Relaxed structures: I41/amd Zr9S2(110) on Imma Ca3GeO(100)

1 cell of Zr9S2(110) on 2 of Ca3GeO(100), with [1-1-1] along [01-1]; the film is strained by −2.2% and −3.6% in the plane and +2.4% along its normal. The learned potential PET-MAD placed the film on the substrate, for up to three pairs of terminations. DFT then relaxed up to 6 Å on each side of the interface, with the rest of the substrate held and the rest of the film rigid, and the same atoms of each slab alone.

The strained slab of I41/amd Zr9S2(110) alone (16 S and 72 Zr atoms), relaxed in r2SCAN+rVV10:
88
Lattice="6.6705 9.3867 0 -6.6705 9.3867 0 0 0 26.88" pbc="T T F"
Zr 2.68 7.056 6.848
Zr -4.257 11.505 6.846
S 2.546 13.973 6.891
S -3.641 9.122 7.099
S 2.065 9.439 7.094
Zr -0.744 2.044 7.278
Zr -0.828 16.521 7.275
S 2.545 4.588 7.487
Zr -4.699 6.882 7.606
Zr 3.121 11.678 7.608
Zr -1.568 7.876 8.197
Zr -0.009 10.686 8.197
Zr 0.414 5.665 8.583
Zr -1.994 12.895 8.583
Zr 4.316 9.01 8.664
Zr -5.891 9.551 8.663
Zr -2.606 4.945 9.036
Zr 1.023 13.615 9.033
Zr 1.429 8.317 9.5
Zr -3.006 10.243 9.503
Zr 1.552 3.164 9.604
Zr 3.542 6.013 9.604
Zr -1.303 2.22 10.134
Zr -0.273 16.342 10.134
S -0.789 9.281 10.403
Zr -4.106 7.148 10.639
Zr 2.528 11.417 10.636
S -0.488 4.566 10.71
S -1.09 13.996 10.708
S 5.883 9.281 10.952
Zr -1.296 6.942 11.167
Zr -0.283 11.62 11.167
Zr 1.585 5.996 11.737
Zr -3.163 12.568 11.737
Zr 3.673 8.281 11.895
Zr -5.248 10.28 11.895
Zr -2.66 4.226 12.233
Zr 1.083 14.334 12.23
Zr 0.674 8.916 12.663
Zr -2.251 9.643 12.667
Zr 0.331 3.577 12.996
Zr -1.903 14.985 12.994
Zr 4.927 10.66 13.176
Zr 0.165 17.292 13.181
Zr -3.632 6.944 13.703
Zr 2.049 11.621 13.7
S 2.549 4.593 13.909
Zr -0.792 6.713 14.229
S -4.44 9.29 14.221
S 2.862 9.277 14.218
Zr -0.784 11.849 14.231
S 2.544 13.975 14.513
Zr 2.05 6.924 14.727
Zr -3.626 11.646 14.723
Zr 0.185 1.296 15.275
Zr 4.909 7.883 15.276
Zr -1.889 3.579 15.405
Zr 0.311 14.982 15.405
Zr -2.274 8.945 15.737
Zr 0.689 9.612 15.733
Zr 1.081 4.194 16.254
Zr -2.656 14.362 16.258
Zr -5.264 8.221 16.524
Zr 3.685 10.333 16.52
Zr -3.161 5.975 16.664
Zr 1.589 12.587 16.661
Zr -0.255 6.924 17.183
Zr -1.323 11.638 17.182
S 5.881 9.282 17.396
S -1.156 4.599 17.73
S -0.414 13.96 17.732
S -0.79 9.28 17.939
Zr 2.571 7.194 18.042
Zr -4.14 11.367 18.042
Zr -0.4 2.225 18.283
Zr -1.175 16.334 18.274
Zr -3.026 8.339 18.714
Zr 1.454 10.215 18.703
Zr 3.497 12.598 18.773
Zr 1.601 15.347 18.775
Zr 0.9 4.923 19.319
Zr -2.462 13.631 19.323
Zr -5.974 9.006 19.559
Zr 4.385 9.551 19.559
Zr -2.013 5.844 19.831
Zr 0.441 12.703 19.828
Zr 0.075 7.838 20.013
Zr -1.65 10.719 20.015
